Relaxed structures: amorphous SiO2/HfO2 with an oxide layer of 75% Ge and 25% Hg

Each slab has the added oxide between SiO2 below and HfO2 above. Learned potentials melted, quenched and relaxed it. DFT then relaxed only its middle, for up to 12 steps.

A slab (Ge6Hf24Hg2O110Si24), relaxed in r2SCAN:
166
Lattice="10.5 0 0 0 10.5 0 0 0 29" pbc="T T F"
O 2.688 8.373 5.216
O 8.114 7.74 5.313
O 5.634 8.903 5.255
O 8.917 5.226 5.548
O 0.233 7.231 5.537
O 9.83 2.774 5.76
O 2.514 5.866 5.885
Si 4.132 8.754 5.917
O 1.936 1.716 6.036
O 7.098 3.295 5.964
Si 9.237 6.753 5.976
Si 1.753 7.309 6.063
Si 7.04 8.724 6.059
O 4.581 2.198 6.225
O 4.945 4.82 6.206
Si 8.638 3.799 6.261
O 7.721 10.191 6.279
O 3.812 10.216 6.525
O 10.269 0.332 6.632
Si 0.407 1.832 6.587
Si 5.612 3.394 6.629
Si 3.354 1.25 6.737
Si 3.883 5.871 6.781
O 4.424 7.41 6.805
Si 8.854 0.055 7.391
O 9.16 6.843 7.598
O 6.888 8.104 7.581
O 1.863 7.658 7.682
O 8.757 3.938 7.888
O 0.353 2.418 8.126
O 8.46 1.379 8.241
O 5.71 3.415 8.233
O 3.043 1.366 8.305
O 3.432 5.638 8.336
O 9.001 9.326 8.436
Si 8.254 7.881 8.453
Si 9.342 2.672 8.719
Si 2.546 6.866 8.96
O 3.258 8.055 9.74
Si 5.73 3.383 9.85
Si 3.628 1.168 9.864
O 8.089 7.185 9.864
O 4.573 10.301 9.911
O 1.281 6.503 9.954
O 4.449 2.495 10.248
O 9.491 2.893 10.27
O 5.583 4.913 10.364
O 5.598 7.7 10.531
Si 4.412 8.816 10.54
O 6.984 2.648 10.581
O 10.455 8.814 10.817
O 8.597 0.501 10.987
Si 0.535 7.313 11.15
O 2.663 1.038 11.207
Si 8.405 2.115 11.182
Si 5.572 6.23 11.293
Si 8.228 7.124 11.468
Si 9.349 9.728 11.68
O 9.726 6.513 11.773
O 8.177 8.637 12.045
O 4.163 6.16 12.141
O 7.021 6.232 12.068
O 3.947 8.959 12.101
O 1.577 7.358 12.401
O 8.89 2.63 12.627
Si 2.645 1.176 12.852
Ge 3.303 7.535 12.868
O 10.068 10.253 12.979
O 1.457 2.243 13.36
O 4.011 1.784 13.57
O 6.568 1.909 13.63
O 2.186 10.359 13.666
Ge 8.18 2.32 14.179
O 5.348 7.285 14.257
O 5.306 10.183 14.314
Si 5.311 1.286 14.408
Hf 0.476 0.429 14.593
O 2.835 7.427 14.561
Hg 2.122 3.649 14.736
Hg 0.711 6.95 14.711
O 8.127 3.908 14.949
Ge 6.035 8.737 14.894
O 7.764 8.93 14.952
O 9.068 1.159 15.104
O 10.433 9.186 15.734
O 0.003 5.239 15.938
O 1.207 1.695 16.001
O 5.471 1.787 15.96
O 2.645 5.181 16.002
Hf 4.248 6.599 15.954
Ge 9.037 4.349 16.339
Ge 8.764 9.271 16.345
O 5.319 8.457 16.514
O 5.46 5.251 16.633
O 9.605 3.045 17.383
O 8.098 5.363 17.438
O 7.893 10.387 17.448
O 8.293 7.953 17.472
Si 5.682 1.97 17.563
Hf 1.406 5.543 17.729
O 3.052 7.061 17.675
O 2.428 0.024 17.842
O 0.293 7.199 17.768
O 10.388 0.004 17.937
Hf 1.023 1.728 17.943
O 6.747 3.178 17.978
O 1.809 3.608 18.072
O 4.261 2.381 18.218
Ge 6.384 5.143 18.184
Hf 6.431 8.957 18.215
O 5.616 0.459 18.295
Hf 1.093 8.931 18.316
O 6.023 6.939 18.599
O 10.17 5.174 19.122
Hf 9.11 6.908 19.115
Hf 3.735 0.129 19.299
Hf 8.766 3.417 19.259
O 4.856 4.948 19.265
Hf 8.956 0.128 19.401
Hf 3.322 3.628 19.413
Hf 4.1 6.96 19.444
O 4.804 8.892 19.449
O 10.154 1.914 19.538
O 10.099 8.713 19.641
O 2.418 5.513 19.72
O 7.545 5.188 19.753
O 2.384 8.851 19.829
O 2.424 1.745 19.852
O 7.682 1.718 19.863
O 7.587 8.981 19.855
O 3.549 0.053 21.466
O 8.799 0.054 21.465
O 3.544 3.563 21.463
O 8.796 3.555 21.466
O 3.551 7.055 21.464
O 8.799 7.058 21.463
O 1.023 0.056 21.661
O 6.273 0.055 21.657
O 1.02 3.556 21.661
O 6.27 3.556 21.66
O 1.026 7.058 21.655
O 6.274 7.057 21.663
Hf 2.135 1.807 21.95
Hf 7.387 1.806 21.95
Hf 2.138 5.307 21.948
Hf 7.386 5.306 21.949
Hf 2.142 8.807 21.949
Hf 7.391 8.806 21.95
Hf 4.806 0.054 23.047
Hf 10.054 0.054 23.049
Hf 4.799 3.556 23.047
Hf 10.05 3.555 23.049
Hf 4.804 7.056 23.049
Hf 10.056 7.056 23.045
O 3.51 1.812 23.418
O 8.758 1.807 23.422
O 3.507 5.309 23.424
O 8.759 5.309 23.42
O 3.515 8.805 23.423
O 8.765 8.807 23.423
O 0.699 1.805 23.477
O 5.949 1.804 23.473
O 0.7 5.307 23.471
O 5.949 5.305 23.474
O 0.706 8.805 23.472
O 5.956 8.807 23.475

A slab (Ge6Hf24Hg2O110Si24), relaxed in r2SCAN:
166
Lattice="10.5 0 0 0 10.5 0 0 0 29" pbc="T T F"
O 8.064 9.692 5.087
O 6.904 7.275 5.328
O 8.141 2.042 5.528
O 1.685 6.778 5.598
O 9.667 7.594 5.603
O 1.143 9.414 5.592
O 4.306 6.373 5.724
Si 8.178 8.204 5.792
O 1.596 1.596 5.906
O 2.412 4.269 5.966
Si 8.206 0.493 6.082
Si 0.683 7.931 6.126
O 10.346 3.455 6.281
Si 2.838 5.842 6.252
Si 5.647 7.048 6.38
Si 0.858 0.258 6.474
Si 1.409 3.101 6.539
O 9.749 0.4 6.596
Si 8.802 3.103 6.605
O 8.108 4.556 6.78
O 5.395 8.51 7.11
O 6.993 0.261 7.177
O 7.948 8.412 7.413
O 6.148 6.028 7.529
O 2.857 6.079 7.846
O 0.767 7.976 7.756
Si 6.639 9.309 7.845
O 8.52 2.298 8.001
O 1.36 10.481 7.997
O 1.627 2.932 8.126
Si 7.375 5.182 8.097
Si 0.899 9.18 8.847
O 6.852 3.969 9.031
O 8.274 6.022 9.198
Si 7.765 2.648 9.372
Si 3.181 5.837 9.409
O 6.428 9.343 9.415
Si 2.412 2.981 9.542
O 9.898 9.369 9.499
O 3.445 4.247 9.552
O 6.817 1.425 9.757
O 3.331 1.639 9.785
O 4.461 6.745 9.855
O 1.936 9.04 10.054
Si 6.628 0.022 10.502
O 8.892 2.838 10.53
O 2.012 6.243 10.517
O 1.299 3.151 10.699
Si 8.111 6.215 10.82
Si 9.307 9.17 10.997
O 5.201 0.21 11.235
Si 3.85 1.091 11.218
O 8.797 7.638 11.229
O 6.549 6.077 11.262
O 7.996 10.119 11.323
Si 5.106 6.801 11.356
Si 1.719 9.446 11.616
O 8.788 5.073 11.764
O 2.598 0.281 11.916
O 0.107 9.562 11.935
Si 8.59 3.477 11.997
O 5.372 8.258 11.985
O 4.225 2.428 12.086
Si 2.381 6.615 12.07
O 7.09 2.902 12.227
O 3.92 6.09 12.285
O 2.322 8.195 12.419
Hg 1.794 3.288 12.619
Ge 5.636 2.619 13.117
O 1.296 5.966 13.105
O 9.571 3.065 13.259
Hg 6.446 8.338 13.651
O 5.663 1.06 13.956
O 5.411 4.01 14.088
O 2.43 3.101 14.564
Si 0.773 6.316 14.627
O 9.761 6.847 14.739
O 0.23 1.187 14.806
Ge 9.361 2.406 14.923
O 3.107 0.374 15.012
O 7.648 2.64 15.136
O 1.81 7.435 15.249
Ge 1.883 1.569 15.315
O 7.577 8.491 15.252
Ge 4.802 0.788 15.45
O 0.976 5.001 15.512
Hf 6.325 4.038 15.825
O 7.482 5.647 15.928
Ge 8.425 7.122 15.883
O 4.404 5.005 16.324
O 5.33 9.885 16.252
O 5.052 2.27 16.452
O 9.766 2.904 16.544
Hf 2.468 4.214 16.512
Si 2.328 7.497 16.761
O 2.312 2.194 16.904
O 3.905 7.813 16.938
O 8.99 7.725 17.47
O 2.338 6.079 17.622
O 1.304 8.337 17.735
O 8.465 0.141 17.942
O 6.319 4.053 18.037
Ge 10.268 2.408 18.145
Hf 4.746 5.996 18.12
O 6.248 7.426 18.065
Hf 5.038 9.172 18.095
O 0.486 0.729 18.237
O 0.905 3.808 18.186
Hf 9.893 9.345 18.303
O 5.777 0.594 18.459
Hf 4.988 2.443 18.543
O 3.74 4.214 18.652
O 3.341 9.776 18.933
O 8.835 2.563 19.186
O 3.884 7.153 19.511
Hf 7.416 0.401 19.589
O 8.685 5.75 19.56
Hf 7.549 7.377 19.63
Hf 2.007 7.459 19.617
Hf 2.028 0.522 19.66
O 3.381 2.033 19.692
Hf 7.589 4.153 19.69
Hf 2.099 3.87 19.759
O 8.751 9.065 19.891
O 6.208 9.203 20.04
O 6.326 2.348 20.134
O 6.14 5.717 20.108
O 0.914 9.233 20.109
O 0.891 2.27 20.223
O 1.218 5.725 20.175
O 2.12 0.489 21.791
O 7.37 0.496 21.799
O 2.12 3.996 21.792
O 7.376 3.993 21.8
O 2.125 7.492 21.792
O 7.376 7.486 21.797
O 4.844 0.495 21.994
O 10.09 0.492 21.983
O 4.846 3.992 21.985
O 10.096 3.996 21.996
O 4.848 7.492 21.994
O 10.097 7.496 21.989
Hf 0.706 2.242 22.272
Hf 5.961 2.244 22.283
Hf 0.711 5.746 22.277
Hf 5.963 5.741 22.28
Hf 0.71 9.246 22.274
Hf 5.959 9.243 22.28
Hf 3.37 0.492 23.378
Hf 8.624 0.492 23.381
Hf 3.373 3.992 23.376
Hf 8.624 3.993 23.387
Hf 3.373 7.491 23.38
Hf 8.626 7.492 23.382
O 2.074 2.242 23.744
O 2.077 9.244 23.749
O 4.515 2.247 23.804
O 7.327 2.247 23.759
O 9.768 2.238 23.8
O 2.075 5.747 23.755
O 4.517 5.738 23.799
O 7.327 5.742 23.758
O 9.771 5.747 23.805
O 4.518 9.242 23.804
O 7.329 9.242 23.75
O 9.771 9.245 23.802

A slab (Ge6Hf24Hg2O110Si24), relaxed in r2SCAN:
166
Lattice="10.5 0 0 0 10.5 0 0 0 29" pbc="T T F"
O 3.106 8.949 5.119
O 0.48 10.253 5.148
O 5.95 8.423 5.271
O 4.925 0.256 5.6
O 8.492 9.428 5.707
O 8.967 1.576 5.849
Si 4.584 9.181 5.797
Si 1.683 9.349 5.842
O 7.892 6.78 5.946
Si 9.61 0.079 6.027
Si 7.364 8.308 6.115
O 0.907 7.991 6.236
O 6.48 2.259 6.363
O 8.209 4.13 6.539
O 10.202 5.732 6.658
Si 5.309 1.259 6.804
Si 8.014 2.541 6.771
Si 8.597 5.654 6.889
O 3.987 2.076 7.173
O 2.145 10.183 7.154
Si 0.682 6.831 7.314
O 4.511 8.769 7.391
O 10.131 0.107 7.584
O 2.105 6.207 7.686
O 7.072 8.589 7.698
Si 1.116 0.447 8.148
O 5.833 0.377 8.067
O 1.533 2.036 8.132
O 8.243 2.182 8.343
Si 5.747 9.278 8.337
Si 3.064 2.583 8.371
O 3.358 4.165 8.438
O 8.265 6.064 8.439
O 0.012 7.313 8.719
Si 2.675 5.5 9.005
Si 9.184 6.806 9.531
O 1.423 10.21 9.549
O 3.939 6.429 9.581
Si 8.477 1.687 9.845
O 5.283 8.823 9.795
O 3.39 1.969 9.864
O 7.286 0.671 10.217
O 9.833 0.907 10.214
O 1.677 5.407 10.248
O 8.29 7.986 10.207
Si 4.635 7.503 10.551
O 9.661 5.752 10.665
Si 0.655 0.255 10.858
O 8.424 2.899 10.903
O 4.942 0.925 11.325
O 6.002 7 11.303
Si 0.576 5.588 11.436
O 1.57 1.412 11.508
Si 3.311 1.435 11.475
Si 7.299 7.979 11.498
Si 6.454 0.481 11.575
O 3.562 8.026 11.649
O 0.393 9.514 11.837
O 6.828 9.461 12.017
O 0.691 4.203 12.265
O 0.7 6.925 12.38
O 3.211 0.017 12.482
O 3.378 2.751 12.514
Si 8.008 2.893 12.46
O 7.26 4.337 12.551
O 8.236 7.316 12.636
O 6.96 1.587 12.719
Si 0.605 8.425 13.013
Si 3.484 8.985 12.966
Ge 1.923 3.431 13.262
O 9.139 2.648 13.538
O 4.762 5.193 13.653
O 2.061 8.642 13.785
Ge 6.446 4.914 13.941
O 4.775 8.791 13.886
O 9.902 8.754 14.071
O 2.3 4.841 14.248
Ge 8.367 7.69 14.315
O 1.294 2.322 14.474
Hg 5.487 1.592 14.646
O 6.932 6.453 14.678
Si 3.693 5.277 14.896
O 6.639 3.661 15.153
Hf 10.03 2.658 15.284
O 9.954 4.63 15.307
O 7.438 8.894 15.254
O 3.683 6.845 15.372
Hf 5.506 7.987 15.629
O 9.334 7.194 15.757
O 9.021 1.037 16.008
O 4.163 4.36 16.133
Hg 3.541 1.131 16.29
Ge 9.263 5.623 16.524
O 4.238 9.133 16.516
Hf 9.151 9.473 16.532
Hf 2.509 8.142 16.635
O 0.74 9.194 16.792
Hf 5.955 4.391 17.052
O 7.814 4.99 17.167
O 5.705 6.584 17.307
O 9.878 3.052 17.513
O 7.411 10.298 17.528
O 6.504 2.451 17.749
O 2.048 1.039 17.822
O 2.306 6.586 17.756
O 8.567 8.084 17.927
Hf 8.456 1.636 18.02
O 10.051 5.875 18.075
O 9.821 0.097 18.288
O 2.649 9.011 18.575
Ge 1.031 10.03 18.578
O 5.647 4.522 19.085
O 5.668 8.686 19.176
Ge 7.041 9.715 19.158
Hf 9.986 4.201 19.255
Hf 5.942 6.689 19.348
Hf 2.428 1.997 19.603
O 8.312 3.113 19.598
O 1.254 3.512 19.573
Hf 2.295 7.243 19.598
Hf 9.447 7.371 19.625
O 0.567 8.544 19.598
O 4.404 1.738 19.84
Hf 6.175 2.731 19.768
O 7.322 0.835 19.883
O 1.147 0.587 20.12
O 7.836 6.072 20.088
O 4.134 6.394 20.116
O 0.637 6.029 20.19
O 8.183 8.87 20.179
O 2.548 2.065 21.774
O 6.049 2.065 21.778
O 9.55 2.066 21.778
O 2.551 7.317 21.784
O 6.05 7.313 21.781
O 9.553 7.317 21.78
O 2.553 4.79 21.973
O 6.052 4.786 21.975
O 9.553 4.79 21.978
O 2.553 10.038 21.976
O 6.053 10.036 21.972
O 9.551 10.038 21.974
Hf 0.801 0.653 22.259
Hf 4.303 0.651 22.258
Hf 7.803 0.653 22.261
Hf 0.802 5.905 22.265
Hf 4.303 5.904 22.263
Hf 7.802 5.902 22.263
Hf 2.552 3.315 23.36
Hf 6.051 3.314 23.364
Hf 9.552 3.315 23.364
Hf 2.551 8.567 23.368
Hf 6.052 8.566 23.365
Hf 9.551 8.566 23.365
O 0.801 2.02 23.731
O 4.301 2.019 23.729
O 7.803 2.019 23.735
O 0.801 7.271 23.739
O 4.303 7.27 23.737
O 7.802 7.27 23.734
O 0.805 4.46 23.788
O 4.302 4.461 23.788
O 7.801 4.46 23.79
O 0.801 9.714 23.788
O 4.303 9.712 23.789
O 7.8 9.711 23.789

A slab (Ge6Hf24Hg2O110Si24), relaxed in r2SCAN:
166
Lattice="10.5 0 0 0 10.5 0 0 0 29" pbc="T T F"
O 5.563 3.87 5.121
O 8.309 4.967 5.135
O 2.836 3.386 5.355
O 0.028 6.51 5.395
O 0.514 9.245 5.511
O 0.252 3.848 5.619
O 1.137 1.319 5.813
Si 7.028 4.199 5.823
Si 9.777 5.136 5.857
O 6.629 0.207 6.016
O 9.182 0.542 6.034
O 7.637 2.713 6.031
Si 4.324 3.213 5.997
O 4.456 1.588 6.126
Si 1.472 2.885 6.092
Si 0.607 7.782 6.225
O 4.326 9.26 6.175
Si 0.201 0.11 6.346
Si 7.81 1.194 6.531
O 2.194 7.564 6.543
Si 5.103 0.162 6.567
O 6.644 5.121 7.118
Si 3.623 8.075 7.114
O 4.559 6.758 7.327
O 4.365 4.037 7.42
O 9.522 5.233 7.444
O 10.154 7.907 7.548
O 1.792 2.909 7.683
Si 5.218 5.362 7.886
O 0.399 10.289 7.967
O 7.838 1.337 8.133
O 5.194 0.178 8.175
O 3.38 8.829 8.539
Si 10.381 8.952 8.78
Si 9.243 4.686 8.924
O 1.914 5.359 8.916
Si 1.54 3.749 9.069
O 7.963 3.743 9.074
Si 4.425 9.806 9.263
O 10.454 3.709 9.353
O 5.444 5.625 9.447
Si 7.524 2.246 9.464
O 1.058 8.041 9.597
O 9.161 9.163 9.81
O 9.117 5.944 9.936
Si 1.774 6.611 10.008
O 5.518 8.887 10.001
O 6.031 2.54 10.086
O 3.671 0.323 10.232
O 2.207 3.028 10.383
O 3.288 6.752 10.581
O 8.31 1.531 10.693
Si 4.675 5.949 10.843
O 0.905 5.994 11.216
Si 9.808 6.082 11.413
Si 8.853 8.948 11.411
Si 5.595 3.19 11.543
O 4.546 4.457 11.472
Si 5.75 8.598 11.567
O 0.136 2.074 11.663
Si 1.68 2.46 11.836
O 5.516 6.994 11.796
O 7.298 8.962 11.838
Ge 3.983 0.57 11.921
Si 9.286 1.294 11.951
O 9.449 7.566 11.968
O 9.522 10.209 12.177
O 2.391 1.09 12.369
O 4.96 1.938 12.361
O 6.809 3.755 12.428
O 9.356 4.913 12.385
O 4.788 9.598 12.426
O 1.852 3.573 12.991
O 8.698 1.901 13.361
Hf 8.238 4.008 13.729
O 1.506 6.12 13.964
Ge 1.294 4.425 14.38
O 3.11 8.751 14.478
O 8.064 5.73 14.778
O 10.149 4.093 14.896
Hg 7.111 7.45 14.865
Hg 7.853 0.949 14.999
Ge 2.25 7.335 14.974
O 6.249 9.209 14.978
O 2.547 1.347 15.364
O 7.455 3.364 15.642
O 2.291 3.98 15.8
O 1.084 8.347 15.888
O 4.68 2.898 15.966
Hf 2.611 9.986 16.033
O 3.344 6.443 16.067
Si 3.107 2.588 16.237
Hf 9.308 5.309 16.47
Ge 5.989 9.688 16.67
O 7.013 0.609 16.783
Ge 6.125 3.475 16.797
O 0.719 5.892 16.814
O 4.323 10.089 16.92
O 8.995 7.212 17.009
Ge 2.392 5.683 17.333
O 6.118 5.097 17.466
O 2.72 2.322 17.771
Hf 0.417 8.032 17.85
O 6.433 8.476 17.814
O 1.748 9.782 17.851
O 9.174 4.215 18.028
O 9.498 9.427 18.272
O 6.041 2.764 18.421
O 2.264 7.206 18.404
O 2.796 4.767 18.734
Hf 8.031 7.891 18.782
O 10.127 6.744 19.299
Hf 6.059 4.877 19.518
Hf 2.492 2.882 19.649
O 7.631 6.15 19.646
Hf 2.472 10.227 19.715
O 1.085 1.262 19.843
Hf 9.447 4.953 19.841
Hf 9.529 0.096 19.916
O 4.011 1.09 19.893
O 7.822 1.078 19.869
O 4.75 6.289 19.926
Hf 5.975 1.752 20.128
Hf 3.01 6.83 20.215
O 0.756 3.926 20.327
O 3.753 8.715 20.297
O 0.819 9.106 20.331
O 4.484 3.539 20.379
O 7.611 3.744 20.402
O 8.12 9.046 20.378
O 2.536 5.138 21.983
O 6.035 5.137 21.983
O 9.538 5.142 21.989
O 2.527 10.387 21.97
O 6.032 10.385 21.969
O 9.53 10.389 21.97
O 2.531 2.611 22.175
O 6.034 2.61 22.172
O 9.534 2.614 22.178
O 2.536 7.858 22.167
O 6.034 7.856 22.168
O 9.535 7.86 22.176
Hf 4.285 8.974 22.45
Hf 0.784 3.728 22.471
Hf 4.284 3.726 22.463
Hf 7.783 3.728 22.469
Hf 0.786 8.976 22.452
Hf 7.783 8.973 22.454
Hf 2.53 1.136 23.558
Hf 6.032 1.136 23.557
Hf 9.531 1.136 23.559
Hf 2.537 6.391 23.565
Hf 6.035 6.389 23.566
Hf 9.537 6.393 23.572
O 0.792 5.095 23.947
O 4.287 5.094 23.938
O 7.785 5.095 23.944
O 0.779 10.341 23.927
O 4.282 10.343 23.921
O 7.78 10.341 23.926
O 0.781 2.282 23.992
O 4.282 2.283 23.987
O 7.78 2.283 23.991
O 0.789 7.539 23.985
O 4.285 7.539 23.986
O 7.783 7.537 23.987

A slab (Ge6Hf24Hg2O110Si24), relaxed in r2SCAN:
166
Lattice="10.5 0 0 0 10.5 0 0 0 29" pbc="T T F"
O 8.124 0.929 5.13
O 9.106 3.44 5.331
O 7.974 6.078 5.274
O 7.489 8.835 5.348
O 5.513 0.102 5.444
O 0.269 1.223 5.402
Si 9.298 1.867 5.769
Si 7.098 10.354 5.792
O 2.879 0.58 5.943
O 4.642 2.486 6.035
Si 7.268 7.373 6.028
Si 8.251 4.642 6.053
O 5.643 7.14 6.068
O 1.047 9.253 6.207
Si 1.318 0.357 6.323
Si 4.408 0.924 6.327
O 6.774 4.021 6.253
O 4.247 4.987 6.29
O 2.831 7.26 6.387
Si 5.257 3.793 6.722
Si 4.265 6.544 6.71
Si 1.547 7.996 7.113
O 7.22 0.104 7.404
O 9.171 1.807 7.389
O 9.016 5.047 7.442
O 0.276 7.023 7.396
O 8.074 7.434 7.461
O 4.71 0.629 7.917
O 1.049 0.831 7.86
Si 9.333 6.546 8.016
O 5.75 8.758 8.221
O 5.366 3.629 8.334
O 4.401 6.579 8.332
Si 10.263 1.562 8.541
O 2.059 8.61 8.521
Si 6.03 10.327 8.458
O 2.837 3.448 8.894
O 0.266 3.024 9.093
Si 5.224 7.623 9.246
Si 4.305 3.711 9.566
O 9.188 6.631 9.636
O 9.594 0.876 9.832
O 6.293 0.164 10.011
Si 1.631 3.115 9.953
O 6.531 6.979 9.956
Si 2.521 8.305 10.043
O 4.145 8.32 10.231
O 4.084 5.112 10.384
O 8.226 8.994 10.383
Hg 7.681 3.932 10.478
Si 8.026 7.385 10.5
O 2.039 6.858 10.577
O 1.811 1.659 10.655
O 4.739 2.668 10.748
O 1.782 9.474 10.811
O 1.625 4.353 11
Si 2.724 5.536 11.21
Si 7.247 10.042 11.168
Ge 9.605 1.313 11.535
Si 1.79 0.337 11.637
O 7.991 0.782 11.907
O 9.838 2.975 12.138
O 8.037 7.044 12.09
O 0.302 0.383 12.354
Si 4.613 2.871 12.388
O 6.554 9.211 12.371
O 2.95 0.287 12.694
O 5.435 4.244 12.738
O 3.21 5.758 12.739
O 5.514 6.88 12.735
O 3.11 2.953 12.928
Si 6.84 7.727 13.008
O 5.203 1.643 13.283
Si 4.738 5.604 13.328
Ge 10.213 3.072 13.895
Hg 6.994 1.811 14.182
Hf 2.923 1.433 14.332
O 9.032 1.899 14.493
O 1.028 2.246 14.64
O 10.066 4.666 14.572
O 7.139 7.719 14.586
O 4.919 5.59 14.923
O 8.77 9.836 15.023
O 1.421 10.354 15.021
O 4.046 0.229 15.65
O 0.086 7.153 15.616
Hf 10.172 0.574 15.744
O 3.596 2.803 15.722
O 2.216 5.159 15.813
Ge 0.542 5.484 15.788
O 3.19 7.806 15.778
Ge 7.773 8.719 15.876
Hf 3.831 6.121 16.438
Hf 2.547 9.487 16.416
O 6.892 1.536 16.508
O 9.856 2.361 16.934
O 6.473 9.172 16.999
O 8.53 7.814 17.191
Hf 5.323 0.495 17.28
Ge 3.312 2.994 17.407
Ge 10.249 7.448 17.386
O 1.258 0.688 17.507
O 0.96 8.762 17.543
O 0.136 5.625 17.614
O 9.253 10.393 17.576
O 3.914 4.565 17.881
Si 0.549 2.063 18.029
O 1.651 3.211 17.966
O 3.814 9.668 18.023
Hf 8.1 1.781 18.093
O 4.272 1.863 18.265
O 4.219 6.953 18.42
O 7.521 3.593 18.476
O 6.751 0.484 18.854
Hf 7.273 8.917 19.073
O 7.122 6.935 19.166
O 10.199 7.588 19.226
Hf 0.142 9.932 19.207
O 10.203 1.591 19.332
Hf 3.619 8.561 19.622
Hf 7.338 5.119 19.712
Hf 3.704 5.409 19.735
Hf 0.483 5.818 19.839
O 2.286 6.934 19.969
O 2.004 4.445 20.235
O 5.522 9.01 20.196
O 1.934 9.601 20.186
O 8.887 9.552 20.175
O 5.479 4.587 20.294
O 9.245 4.768 20.263
O 0.292 0.433 21.891
O 3.792 0.44 21.887
O 7.293 0.44 21.889
O 0.296 5.683 21.894
O 3.793 5.692 21.892
O 7.292 5.693 21.895
O 0.295 3.157 22.085
O 3.793 3.165 22.088
O 7.296 3.167 22.082
O 0.293 8.407 22.076
O 3.794 8.414 22.09
O 7.292 8.414 22.088
Hf 2.043 4.279 22.377
Hf 5.545 4.283 22.373
Hf 9.047 4.281 22.376
Hf 2.042 9.527 22.369
Hf 5.543 9.531 22.375
Hf 9.044 9.53 22.37
Hf 0.293 1.69 23.476
Hf 3.792 1.692 23.473
Hf 7.293 1.696 23.472
Hf 0.293 6.945 23.474
Hf 3.792 6.943 23.478
Hf 7.293 6.946 23.479
O 2.042 0.398 23.841
O 5.54 0.402 23.844
O 9.042 0.4 23.843
O 2.046 5.65 23.848
O 5.541 5.652 23.847
O 9.043 5.652 23.847
O 2.041 2.839 23.905
O 5.546 2.843 23.897
O 9.043 2.842 23.902
O 2.038 8.092 23.9
O 5.543 8.094 23.906
O 9.047 8.094 23.899
